Relaxed surfaces of SiBeO3 (Cc)

Miller indices refer to the conventional cell with roughly a = 8.4 Å, b = 5.2 Å, c = 4.6 Å, beta = 90.5°. A slab's termination, or an adsorbate's site, needn't be the most stable one. Unless it was free, the lattice is the bulk crystal's, which may come from another functional.

A (111) slab (8 Be, 24 O and 8 Si atoms), relaxed in r2SCAN with the first 17 atoms held:
40
Lattice="5.1315 0 0 -2.5092 6.3996 0 0 0 25.7049" pbc="T T F"
O 3.194 1.399 10.811
Be 0.956 4.297 10.906
O -0.498 4.752 10.969
O 2.066 5.486 11.076
Si 1.736 1.594 11.323
O 1.418 3.077 11.893
Si -1.655 5.307 11.853
O 1.233 0.452 12.431
O 3.228 4.468 13.274
Be 1.696 3.546 13.435
O 0.664 4.505 14.018
Be 0.935 1.003 14.113
O -0.519 1.458 14.176
O 2.045 2.192 14.283
Si -0.795 4.7 14.53
Si 3.455 2.013 15.06
O -1.113 6.183 15.1
O 0.48 4.565 6.946
Be -0.832 3.959 7.351
O 3.068 4.726 7.559
O 1.931 1.649 7.766
Be 3.356 1.325 8.049
O -0.659 2.432 7.971
Si 1.588 4.909 8.015
Si 0.808 2.263 8.666
O 1.375 6.396 8.705
O 1.247 3.76 9.281
O 0.612 1.368 10.086
Be 4.239 0.423 10.229
O -1.303 3.562 15.651
O 3.222 1.166 16.494
Be 1.668 0.317 16.593
O 0.645 1.208 17.22
Be -1.532 4.014 17.382
O 2.068 4.342 17.498
O -0.503 5.317 17.466
Si 4.347 1.483 17.791
Si 0.994 5.32 17.967
O -1.039 2.927 18.347
O 3.866 0.234 18.79
